Relaxed structures from a DFT study of Cl at the Σ5 (210)[001] symmetric tilt grain boundary in fcc Rh

They can include metastable forms and reference structures, such as a clean host or a free molecule. Learned potentials proposed many of the starting structures, and made any amorphous part.

A periodic cell (ClRh149), relaxed in r2SCAN with the first 25 atoms held:
150
Lattice="9.5015 -4.2492 0 0 8.4984 0 0 0 26.248" pbc="T T T"
Rh 6.651 -1.635 1.146
Rh 0.95 2.614 1.146
Rh 4.751 2.614 1.146
Rh 8.551 2.614 1.146
Rh 2.85 6.863 1.146
Rh 8.551 -3.368 1.787
Rh 2.85 0.881 1.787
Rh 6.651 0.881 1.787
Rh 0.95 5.13 1.787
Rh 4.751 5.13 1.787
Rh 8.551 -3.421 24.378
Rh 2.85 0.828 24.378
Rh 6.651 0.828 24.378
Rh 0.95 5.077 24.378
Rh 4.751 5.077 24.378
Rh 6.651 -1.704 25.025
Rh 0.95 2.545 25.025
Rh 4.751 2.545 25.025
Rh 8.551 2.545 25.025
Rh 2.85 6.794 25.025
Rh 0.95 0.021 26.214
Rh 4.751 0.021 26.214
Rh 8.551 0.021 26.214
Rh 2.85 4.27 26.214
Rh 6.651 4.27 26.214
Rh 4.75 -0.813 2.691
Rh 8.552 -0.816 2.695
Rh 2.85 3.434 2.695
Rh 6.652 3.436 2.691
Rh 0.95 7.683 2.69
Rh 6.65 -2.533 3.578
Rh 0.95 1.711 3.575
Rh 4.751 1.716 3.578
Rh 8.553 1.713 3.574
Rh 2.848 5.963 3.575
Rh 2.85 0.033 4.378
Rh 6.651 0.032 4.378
Rh 0.95 4.276 4.386
Rh 4.75 4.281 4.378
Rh 8.551 4.282 4.378
Rh 4.748 -1.669 5.244
Rh 8.548 -1.673 5.25
Rh 2.852 2.576 5.25
Rh 6.652 2.58 5.244
Rh 0.95 6.832 5.244
Rh 0.951 0.886 6.132
Rh 4.749 0.89 6.121
Rh 8.552 0.887 6.115
Rh 2.85 5.136 6.115
Rh 6.653 5.139 6.121
Rh 2.85 -0.8 6.91
Rh 6.64 -0.798 6.92
Rh 0.95 3.447 6.919
Rh 8.551 3.45 6.91
Rh 4.761 3.452 6.92
Rh 8.554 -2.502 7.804
Rh 2.849 1.746 7.804
Rh 6.654 1.754 7.79
Rh 0.951 6.001 7.785
Rh 4.748 6.003 7.79
Rh 8.543 0.057 8.639
Rh 2.858 4.306 8.639
Rh 4.754 0.049 8.655
Rh 0.95 0.054 8.695
Rh 6.647 4.299 8.655
Rh 0.95 2.62 9.442
Rh 6.653 -1.64 9.458
Rh 4.748 2.609 9.457
Rh 8.553 2.62 9.458
Rh 2.847 6.87 9.459
Rh 6.658 0.888 10.341
Rh 4.744 5.137 10.341
Rh 0.95 5.165 10.325
Rh 8.546 -3.394 10.368
Rh 2.854 0.856 10.368
Rh 8.492 -0.791 11.206
Rh 2.909 3.457 11.204
Rh 0.95 7.681 11.246
Rh 4.764 -0.819 11.253
Rh 6.637 3.431 11.253
Rh 6.648 -2.546 11.902
Rh 4.753 1.703 11.901
Rh 8.533 1.754 11.903
Rh 2.869 6.002 11.903
Cl 0.947 2.402 12.08
Rh 2.9 -0.08 13.125
Rh 6.64 -0.016 13.107
Rh 4.763 4.234 13.106
Rh 8.504 4.169 13.126
Rh 0.951 4.483 13.16
Rh 0.949 1.583 14.183
Rh 6.651 -2.611 14.272
Rh 4.749 1.638 14.271
Rh 8.524 1.636 14.291
Rh 2.876 5.887 14.291
Rh 4.767 -0.883 14.927
Rh 8.544 -0.885 14.93
Rh 2.86 3.364 14.929
Rh 6.637 3.366 14.927
Rh 0.951 7.602 14.912
Rh 8.552 -3.447 15.8
Rh 2.849 0.802 15.801
Rh 6.646 0.821 15.835
Rh 0.95 5.072 15.841
Rh 4.755 5.07 15.835
Rh 6.655 -1.713 16.706
Rh 0.95 2.514 16.665
Rh 4.747 2.536 16.706
Rh 8.549 2.536 16.716
Rh 2.853 6.786 16.716
Rh 0.951 -0.031 17.5
Rh 4.749 -0.03 17.51
Rh 8.554 -0.032 17.506
Rh 2.849 4.217 17.506
Rh 6.654 4.22 17.51
Rh 8.554 -2.579 18.366
Rh 2.848 1.671 18.366
Rh 6.649 1.676 18.379
Rh 0.95 5.924 18.38
Rh 4.753 5.925 18.38
Rh 0.95 3.361 19.231
Rh 2.849 -0.879 19.256
Rh 6.65 -0.878 19.251
Rh 4.751 3.371 19.251
Rh 8.553 3.37 19.256
Rh 0.95 0.808 20.038
Rh 4.749 0.81 20.041
Rh 8.554 0.807 20.04
Rh 2.849 5.056 20.04
Rh 6.654 5.059 20.041
Rh 4.751 -1.741 20.924
Rh 8.552 -1.742 20.918
Rh 2.85 2.507 20.918
Rh 6.652 2.508 20.923
Rh 0.951 6.758 20.926
Rh 2.849 -0.037 21.792
Rh 6.651 -0.038 21.789
Rh 0.95 4.21 21.785
Rh 4.751 4.211 21.789
Rh 8.552 4.213 21.792
Rh 6.651 -2.602 22.586
Rh 0.95 1.647 22.585
Rh 4.751 1.648 22.586
Rh 8.552 1.646 22.586
Rh 2.851 5.895 22.586
Rh 4.751 -0.873 23.476
Rh 8.552 -0.875 23.472
Rh 2.851 3.373 23.472
Rh 6.651 3.375 23.475
Rh 0.95 7.625 23.478

A periodic cell (ClRh149), relaxed in r2SCAN with the first 25 atoms held:
150
Lattice="9.5015 -4.2492 0 0 8.4984 0 0 0 26.248" pbc="T T T"
Rh 6.651 -1.635 1.146
Rh 0.95 2.614 1.146
Rh 4.751 2.614 1.146
Rh 8.551 2.614 1.146
Rh 2.85 6.863 1.146
Rh 8.551 -3.368 1.787
Rh 2.85 0.881 1.787
Rh 6.651 0.881 1.787
Rh 0.95 5.13 1.787
Rh 4.751 5.13 1.787
Rh 8.551 -3.421 24.378
Rh 2.85 0.828 24.378
Rh 6.651 0.828 24.378
Rh 0.95 5.077 24.378
Rh 4.751 5.077 24.378
Rh 6.651 -1.704 25.025
Rh 0.95 2.545 25.025
Rh 4.751 2.545 25.025
Rh 8.551 2.545 25.025
Rh 2.85 6.794 25.025
Rh 0.95 0.021 26.214
Rh 4.751 0.021 26.214
Rh 8.551 0.021 26.214
Rh 2.85 4.27 26.214
Rh 6.651 4.27 26.214
Rh 4.751 -0.821 2.691
Rh 8.552 -0.824 2.695
Rh 2.851 3.426 2.694
Rh 6.652 3.428 2.692
Rh 0.95 7.677 2.69
Rh 6.651 -2.547 3.576
Rh 0.95 1.702 3.577
Rh 4.751 1.702 3.576
Rh 8.552 1.701 3.576
Rh 2.85 5.95 3.576
Rh 2.85 0.016 4.375
Rh 6.651 0.015 4.378
Rh 0.95 4.263 4.381
Rh 4.751 4.264 4.378
Rh 8.551 4.265 4.375
Rh 4.749 -1.692 5.243
Rh 8.552 -1.693 5.249
Rh 2.849 2.556 5.248
Rh 6.652 2.557 5.243
Rh 0.95 6.808 5.24
Rh 0.95 0.857 6.124
Rh 4.749 0.859 6.122
Rh 8.554 0.856 6.122
Rh 2.849 5.106 6.122
Rh 6.653 5.109 6.122
Rh 2.849 -0.832 6.909
Rh 6.65 -0.831 6.912
Rh 0.95 3.408 6.932
Rh 4.752 3.418 6.912
Rh 8.553 3.417 6.909
Rh 8.554 -2.535 7.799
Rh 2.849 1.714 7.799
Rh 6.651 1.719 7.785
Rh 0.951 5.968 7.786
Rh 4.753 5.968 7.785
Rh 0.95 0.01 8.665
Rh 4.749 0.011 8.654
Rh 8.554 0.009 8.657
Rh 2.849 4.259 8.657
Rh 6.654 4.262 8.654
Rh 8.549 2.575 9.448
Rh 2.853 6.825 9.448
Rh 6.654 -1.674 9.458
Rh 0.951 2.554 9.497
Rh 4.749 2.575 9.457
Rh 6.646 0.858 10.329
Rh 0.95 5.106 10.322
Rh 4.756 5.108 10.329
Rh 8.548 -3.412 10.364
Rh 2.853 0.838 10.363
Rh 8.54 -0.853 11.231
Rh 4.764 -0.849 11.238
Rh 2.863 3.396 11.231
Rh 6.637 3.4 11.238
Rh 0.951 7.635 11.253
Rh 6.65 -2.57 11.897
Rh 4.753 1.679 11.897
Rh 8.529 1.669 11.875
Rh 2.873 5.918 11.875
Rh 0.951 1.618 11.973
Rh 2.896 -0.079 13.05
Rh 8.506 4.17 13.049
Rh 0.951 4.47 12.992
Rh 6.642 -0.014 13.068
Rh 4.762 4.235 13.069
Cl 0.944 2.379 14.091
Rh 6.651 -2.588 14.267
Rh 4.748 1.661 14.267
Rh 8.531 1.718 14.264
Rh 2.869 5.966 14.264
Rh 4.766 -0.854 14.912
Rh 6.637 3.396 14.912
Rh 0.951 7.649 14.918
Rh 8.491 -0.823 14.959
Rh 2.909 3.424 14.959
Rh 8.55 -3.431 15.797
Rh 2.851 0.818 15.796
Rh 6.657 0.85 15.823
Rh 0.95 5.13 15.839
Rh 4.744 5.099 15.823
Rh 6.653 -1.681 16.707
Rh 0.949 2.578 16.724
Rh 4.747 2.569 16.706
Rh 8.553 2.58 16.706
Rh 2.847 6.829 16.706
Rh 0.95 0.011 17.471
Rh 4.754 0.007 17.509
Rh 8.543 0.015 17.525
Rh 2.858 4.264 17.525
Rh 6.647 4.256 17.509
Rh 8.554 -2.547 18.362
Rh 2.847 1.702 18.362
Rh 6.653 1.711 18.375
Rh 0.95 5.957 18.381
Rh 4.748 5.959 18.375
Rh 6.639 -0.845 19.244
Rh 0.95 3.4 19.247
Rh 4.761 3.404 19.244
Rh 2.851 -0.847 19.256
Rh 8.551 3.402 19.255
Rh 0.95 0.836 20.031
Rh 4.749 0.84 20.041
Rh 8.551 0.837 20.047
Rh 2.851 5.086 20.047
Rh 6.653 5.089 20.041
Rh 4.75 -1.719 20.924
Rh 8.548 -1.723 20.918
Rh 2.853 2.526 20.917
Rh 6.653 2.531 20.923
Rh 0.95 6.781 20.922
Rh 2.85 -0.02 21.79
Rh 6.651 -0.022 21.79
Rh 0.95 4.223 21.782
Rh 4.75 4.228 21.789
Rh 8.552 4.229 21.789
Rh 6.65 -2.588 22.585
Rh 0.95 1.656 22.587
Rh 4.752 1.661 22.585
Rh 8.554 1.659 22.588
Rh 2.849 5.908 22.588
Rh 4.751 -0.866 23.476
Rh 8.552 -0.868 23.473
Rh 2.85 3.381 23.472
Rh 6.651 3.383 23.476
Rh 0.951 7.632 23.478

A periodic cell (ClRh149), relaxed in r2SCAN with the first 25 atoms held:
150
Lattice="9.5015 -4.2492 0 0 8.4984 0 0 0 26.248" pbc="T T T"
Rh 6.651 -1.635 1.146
Rh 0.95 2.614 1.146
Rh 4.751 2.614 1.146
Rh 8.551 2.614 1.146
Rh 2.85 6.863 1.146
Rh 8.551 -3.368 1.787
Rh 2.85 0.881 1.787
Rh 6.651 0.881 1.787
Rh 0.95 5.13 1.787
Rh 4.751 5.13 1.787
Rh 8.551 -3.421 24.378
Rh 2.85 0.828 24.378
Rh 6.651 0.828 24.378
Rh 0.95 5.077 24.378
Rh 4.751 5.077 24.378
Rh 6.651 -1.704 25.025
Rh 0.95 2.545 25.025
Rh 4.751 2.545 25.025
Rh 8.551 2.545 25.025
Rh 2.85 6.794 25.025
Rh 0.95 0.021 26.214
Rh 4.751 0.021 26.214
Rh 8.551 0.021 26.214
Rh 2.85 4.27 26.214
Rh 6.651 4.27 26.214
Rh 4.751 -0.818 2.688
Rh 8.552 -0.819 2.689
Rh 2.851 3.431 2.688
Rh 6.651 3.432 2.688
Rh 0.95 7.68 2.688
Rh 6.651 -2.541 3.572
Rh 0.951 1.706 3.572
Rh 4.751 1.707 3.572
Rh 8.551 1.708 3.569
Rh 2.85 5.959 3.569
Rh 2.85 0.023 4.371
Rh 6.651 0.023 4.372
Rh 0.952 4.272 4.368
Rh 4.75 4.273 4.37
Rh 8.551 4.273 4.37
Rh 4.751 -1.681 5.238
Rh 8.552 -1.682 5.238
Rh 2.849 2.567 5.238
Rh 6.65 2.568 5.236
Rh 0.949 6.818 5.241
Rh 0.949 0.873 6.117
Rh 4.75 0.873 6.112
Rh 8.551 0.874 6.104
Rh 2.851 5.122 6.108
Rh 6.652 5.123 6.113
Rh 2.852 -0.817 6.902
Rh 6.654 -0.816 6.901
Rh 0.95 3.433 6.902
Rh 4.751 3.436 6.899
Rh 8.549 3.434 6.899
Rh 8.557 -2.516 7.786
Rh 2.851 1.732 7.781
Rh 6.648 1.739 7.782
Rh 0.947 5.988 7.768
Rh 4.751 5.983 7.781
Rh 4.756 0.019 8.637
Rh 8.551 0.037 8.635
Rh 2.853 4.284 8.636
Rh 6.653 4.283 8.643
Rh 0.949 0.031 8.652
Rh 4.758 2.586 9.437
Rh 8.551 2.595 9.439
Rh 2.848 6.838 9.447
Rh 6.661 -1.655 9.451
Rh 0.955 2.604 9.455
Rh 8.541 -3.395 10.336
Rh 2.868 0.851 10.315
Rh 6.635 0.873 10.324
Rh 0.953 5.14 10.315
Rh 4.756 5.116 10.329
Rh 4.755 -0.833 11.238
Rh 8.499 -0.806 11.194
Rh 2.892 3.414 11.162
Rh 6.633 3.425 11.235
Rh 0.96 7.623 11.247
Rh 6.643 -2.555 11.9
Rh 0.994 1.604 11.863
Rh 4.743 1.695 11.895
Rh 8.504 1.749 11.901
Rh 2.874 5.941 11.905
Rh 2.856 -0.015 13.085
Rh 6.606 0.004 13.087
Cl 0.49 3.63 13.087
Rh 4.726 4.213 13.091
Rh 8.552 4.244 13.088
Rh 6.642 -2.603 14.268
Rh 0.986 1.566 14.305
Rh 4.739 1.651 14.274
Rh 8.506 1.703 14.266
Rh 2.869 5.894 14.263
Rh 4.753 -0.872 14.925
Rh 6.635 3.384 14.93
Rh 0.962 7.586 14.917
Rh 8.498 -0.849 14.972
Rh 2.889 3.375 15.003
Rh 8.541 -3.437 15.83
Rh 2.865 0.809 15.848
Rh 6.633 0.83 15.839
Rh 4.755 5.071 15.834
Rh 0.952 5.102 15.854
Rh 6.659 -1.702 16.713
Rh 4.756 2.54 16.728
Rh 8.55 2.549 16.724
Rh 0.953 2.559 16.711
Rh 2.848 6.793 16.716
Rh 0.948 -0.016 17.513
Rh 4.754 -0.027 17.526
Rh 8.549 -0.01 17.53
Rh 2.852 4.238 17.529
Rh 6.652 4.236 17.522
Rh 8.556 -2.565 18.381
Rh 2.849 1.684 18.385
Rh 6.646 1.691 18.383
Rh 0.946 5.94 18.399
Rh 4.75 5.935 18.385
Rh 2.852 -0.869 19.262
Rh 6.654 -0.868 19.263
Rh 0.949 3.382 19.264
Rh 4.749 3.385 19.266
Rh 8.548 3.383 19.266
Rh 0.949 0.82 20.046
Rh 4.75 0.819 20.05
Rh 8.55 0.821 20.058
Rh 2.85 5.069 20.055
Rh 6.651 5.069 20.05
Rh 4.752 -1.733 20.93
Rh 8.552 -1.734 20.93
Rh 2.85 2.514 20.929
Rh 6.649 2.516 20.931
Rh 0.949 6.765 20.926
Rh 2.849 -0.033 21.796
Rh 6.651 -0.032 21.795
Rh 0.952 4.217 21.799
Rh 4.75 4.218 21.797
Rh 8.551 4.218 21.797
Rh 6.651 -2.598 22.591
Rh 0.951 1.65 22.59
Rh 4.751 1.65 22.59
Rh 8.552 1.652 22.593
Rh 2.85 5.902 22.594
Rh 4.751 -0.872 23.479
Rh 8.552 -0.871 23.48
Rh 2.851 3.378 23.479
Rh 6.651 3.378 23.479
Rh 0.95 7.628 23.479

A periodic cell (ClRh149), relaxed in r2SCAN with the first 25 atoms held:
150
Lattice="9.5015 -4.2492 0 0 8.4984 0 0 0 26.248" pbc="T T T"
Rh 6.651 -1.635 1.146
Rh 0.95 2.614 1.146
Rh 4.751 2.614 1.146
Rh 8.551 2.614 1.146
Rh 2.85 6.863 1.146
Rh 8.551 -3.368 1.787
Rh 2.85 0.881 1.787
Rh 6.651 0.881 1.787
Rh 0.95 5.13 1.787
Rh 4.751 5.13 1.787
Rh 8.551 -3.421 24.378
Rh 2.85 0.828 24.378
Rh 6.651 0.828 24.378
Rh 0.95 5.077 24.378
Rh 4.751 5.077 24.378
Rh 6.651 -1.704 25.025
Rh 0.95 2.545 25.025
Rh 4.751 2.545 25.025
Rh 8.551 2.545 25.025
Rh 2.85 6.794 25.025
Rh 0.95 0.021 26.214
Rh 4.751 0.021 26.214
Rh 8.551 0.021 26.214
Rh 2.85 4.27 26.214
Rh 6.651 4.27 26.214
Rh 4.75 -0.815 2.689
Rh 8.552 -0.816 2.691
Rh 2.851 3.434 2.689
Rh 6.651 3.435 2.688
Rh 0.951 7.685 2.687
Rh 6.65 -2.537 3.575
Rh 0.95 1.713 3.575
Rh 4.751 1.712 3.573
Rh 8.551 1.714 3.57
Rh 2.85 5.962 3.573
Rh 2.85 0.03 4.373
Rh 6.651 0.03 4.372
Rh 0.949 4.279 4.373
Rh 4.75 4.279 4.373
Rh 8.551 4.28 4.372
Rh 4.749 -1.673 5.241
Rh 8.551 -1.675 5.242
Rh 2.852 2.576 5.241
Rh 6.652 2.578 5.236
Rh 0.949 6.828 5.236
Rh 0.95 0.882 6.121
Rh 4.752 0.882 6.116
Rh 8.552 0.882 6.115
Rh 2.85 5.132 6.115
Rh 6.652 5.131 6.12
Rh 2.85 -0.805 6.905
Rh 6.65 -0.806 6.903
Rh 0.951 3.443 6.903
Rh 4.751 3.444 6.905
Rh 8.552 3.444 6.903
Rh 8.552 -2.506 7.789
Rh 2.85 1.748 7.785
Rh 6.654 1.749 7.777
Rh 0.948 5.998 7.776
Rh 4.753 5.997 7.785
Rh 4.747 0.044 8.649
Rh 8.552 0.046 8.641
Rh 2.855 4.294 8.648
Rh 0.95 0.044 8.658
Rh 6.652 4.293 8.659
Rh 4.756 2.611 9.448
Rh 8.552 2.613 9.447
Rh 2.846 6.859 9.448
Rh 6.648 -1.642 9.452
Rh 0.953 2.607 9.451
Rh 2.853 0.888 10.33
Rh 6.649 0.896 10.315
Rh 0.953 5.146 10.315
Rh 4.748 5.136 10.331
Rh 8.551 -3.367 10.355
Rh 4.731 -0.819 11.229
Rh 8.552 -0.815 11.168
Rh 2.872 3.43 11.227
Rh 6.649 3.437 11.253
Rh 0.952 7.687 11.253
Rh 6.637 -2.532 11.902
Rh 0.967 1.717 11.902
Rh 4.753 1.711 11.889
Rh 8.552 1.733 11.89
Rh 2.849 5.962 11.889
Rh 6.551 0.051 12.969
Rh 1.054 4.302 12.965
Rh 2.85 -0.02 13.093
Rh 4.752 4.228 13.094
Rh 8.551 4.2 13.116
Cl 8.559 -0.759 14.121
Rh 6.654 -2.654 14.29
Rh 0.944 1.595 14.29
Rh 4.734 1.641 14.279
Rh 8.55 1.631 14.287
Rh 2.865 5.89 14.279
Rh 4.771 -0.881 14.93
Rh 6.643 3.35 14.927
Rh 2.83 3.368 14.931
Rh 0.958 7.599 14.927
Rh 8.55 -3.472 15.85
Rh 2.852 0.809 15.826
Rh 4.749 5.059 15.827
Rh 6.629 0.837 15.882
Rh 0.972 5.087 15.882
Rh 6.657 -1.716 16.71
Rh 0.942 2.534 16.71
Rh 4.741 2.535 16.715
Rh 8.55 2.507 16.729
Rh 2.859 6.783 16.715
Rh 0.955 -0.036 17.513
Rh 4.744 -0.042 17.517
Rh 8.551 -0.032 17.519
Rh 2.856 4.206 17.517
Rh 6.646 4.215 17.513
Rh 8.552 -2.57 18.365
Rh 2.85 1.67 18.388
Rh 6.646 1.674 18.393
Rh 0.954 5.923 18.393
Rh 4.75 5.92 18.388
Rh 2.851 -0.88 19.267
Rh 6.653 -0.878 19.254
Rh 0.948 3.371 19.254
Rh 4.749 3.369 19.267
Rh 8.551 3.37 19.267
Rh 0.948 0.81 20.043
Rh 4.743 0.81 20.042
Rh 2.857 5.059 20.042
Rh 6.654 5.059 20.043
Rh 8.551 0.814 20.062
Rh 4.754 -1.739 20.93
Rh 8.552 -1.739 20.922
Rh 2.847 2.51 20.93
Rh 6.648 2.509 20.93
Rh 0.954 6.758 20.931
Rh 2.849 -0.037 21.798
Rh 6.649 -0.038 21.797
Rh 0.951 4.211 21.797
Rh 4.751 4.213 21.797
Rh 8.551 4.214 21.795
Rh 6.652 -2.601 22.588
Rh 0.949 1.648 22.588
Rh 4.752 1.647 22.59
Rh 8.552 1.645 22.584
Rh 2.85 5.896 22.59
Rh 4.751 -0.874 23.478
Rh 8.551 -0.875 23.481
Rh 2.851 3.375 23.478
Rh 6.652 3.377 23.482
Rh 0.949 7.627 23.482

A periodic cell (ClRh149), relaxed in r2SCAN with the first 25 atoms held:
150
Lattice="9.5015 -4.2492 0 0 8.4984 0 0 0 26.248" pbc="T T T"
Rh 6.651 -1.635 1.146
Rh 0.95 2.614 1.146
Rh 4.751 2.614 1.146
Rh 8.551 2.614 1.146
Rh 2.85 6.863 1.146
Rh 8.551 -3.368 1.787
Rh 2.85 0.881 1.787
Rh 6.651 0.881 1.787
Rh 0.95 5.13 1.787
Rh 4.751 5.13 1.787
Rh 8.551 -3.421 24.378
Rh 2.85 0.828 24.378
Rh 6.651 0.828 24.378
Rh 0.95 5.077 24.378
Rh 4.751 5.077 24.378
Rh 6.651 -1.704 25.025
Rh 0.95 2.545 25.025
Rh 4.751 2.545 25.025
Rh 8.551 2.545 25.025
Rh 2.85 6.794 25.025
Rh 0.95 0.021 26.214
Rh 4.751 0.021 26.214
Rh 8.551 0.021 26.214
Rh 2.85 4.27 26.214
Rh 6.651 4.27 26.214
Rh 4.751 -0.821 2.689
Rh 8.551 -0.823 2.686
Rh 2.851 3.428 2.689
Rh 6.652 3.43 2.686
Rh 0.95 7.679 2.685
Rh 6.651 -2.545 3.575
Rh 0.949 1.704 3.575
Rh 4.751 1.703 3.572
Rh 8.551 1.701 3.578
Rh 2.85 5.953 3.572
Rh 2.849 0.019 4.369
Rh 6.649 0.017 4.37
Rh 0.951 4.267 4.37
Rh 4.751 4.268 4.369
Rh 8.551 4.269 4.372
Rh 4.753 -1.687 5.237
Rh 8.551 -1.688 5.245
Rh 2.847 2.562 5.236
Rh 6.647 2.561 5.236
Rh 0.953 6.81 5.236
Rh 0.947 0.863 6.12
Rh 4.744 0.862 6.12
Rh 8.551 0.867 6.099
Rh 2.857 5.112 6.12
Rh 6.654 5.111 6.119
Rh 2.851 -0.83 6.897
Rh 6.654 -0.828 6.91
Rh 0.948 3.421 6.909
Rh 4.75 3.42 6.897
Rh 8.551 3.421 6.898
Rh 8.552 -2.522 7.801
Rh 2.851 1.717 7.777
Rh 6.647 1.722 7.772
Rh 0.954 5.971 7.772
Rh 4.75 5.966 7.778
Rh 4.744 0.003 8.646
Rh 8.551 0.015 8.644
Rh 2.857 4.252 8.646
Rh 0.954 0.01 8.652
Rh 6.646 4.26 8.652
Rh 4.742 2.579 9.449
Rh 8.55 2.552 9.435
Rh 2.859 6.827 9.449
Rh 6.656 -1.67 9.452
Rh 0.944 2.579 9.453
Rh 8.55 -3.431 10.314
Rh 2.853 0.85 10.338
Rh 6.628 0.878 10.282
Rh 0.973 5.128 10.282
Rh 4.747 5.099 10.338
Rh 4.769 -0.844 11.231
Rh 2.831 3.405 11.231
Rh 6.643 3.388 11.239
Rh 0.957 7.637 11.239
Rh 6.649 -2.612 11.877
Rh 0.95 1.637 11.876
Rh 4.737 1.684 11.891
Rh 8.55 1.675 11.883
Rh 2.863 5.934 11.891
Cl 8.552 -0.728 12.019
Rh 2.851 -0.017 13.081
Rh 4.751 4.231 13.08
Rh 8.553 4.206 13.065
Rh 6.553 0.028 13.199
Rh 1.05 4.275 13.2
Rh 6.644 -2.576 14.267
Rh 0.959 1.673 14.267
Rh 4.752 1.667 14.279
Rh 8.553 1.691 14.279
Rh 2.849 5.916 14.279
Rh 4.733 -0.858 14.937
Rh 2.87 3.391 14.937
Rh 6.65 3.398 14.912
Rh 0.953 7.647 14.912
Rh 8.553 -0.853 14.999
Rh 8.552 -3.409 15.814
Rh 2.852 0.846 15.833
Rh 6.649 0.855 15.85
Rh 4.749 5.095 15.832
Rh 0.953 5.104 15.851
Rh 6.648 -1.686 16.714
Rh 0.953 2.563 16.714
Rh 4.756 2.566 16.716
Rh 8.551 2.567 16.72
Rh 2.846 6.815 16.716
Rh 0.951 -0.003 17.508
Rh 4.747 -0.002 17.516
Rh 8.552 -0.001 17.526
Rh 2.856 4.247 17.516
Rh 6.652 4.247 17.508
Rh 8.552 -2.554 18.378
Rh 2.849 1.7 18.381
Rh 6.653 1.701 18.39
Rh 4.752 5.949 18.381
Rh 0.948 5.95 18.39
Rh 2.851 -0.856 19.26
Rh 6.65 -0.857 19.263
Rh 0.951 3.392 19.263
Rh 4.751 3.393 19.26
Rh 8.552 3.393 19.262
Rh 0.951 0.828 20.043
Rh 4.752 0.829 20.047
Rh 8.551 0.829 20.049
Rh 2.85 5.079 20.047
Rh 6.651 5.078 20.043
Rh 4.75 -1.726 20.927
Rh 8.552 -1.727 20.926
Rh 2.852 2.524 20.927
Rh 6.652 2.526 20.931
Rh 0.95 6.775 20.932
Rh 2.85 -0.025 21.795
Rh 6.652 -0.026 21.795
Rh 0.949 4.224 21.795
Rh 4.751 4.224 21.795
Rh 8.551 4.225 21.796
Rh 6.651 -2.593 22.588
Rh 0.951 1.656 22.588
Rh 4.751 1.656 22.59
Rh 8.552 1.657 22.593
Rh 2.851 5.905 22.589
Rh 4.751 -0.868 23.478
Rh 8.552 -0.869 23.477
Rh 2.852 3.381 23.479
Rh 6.651 3.382 23.48
Rh 0.951 7.631 23.48
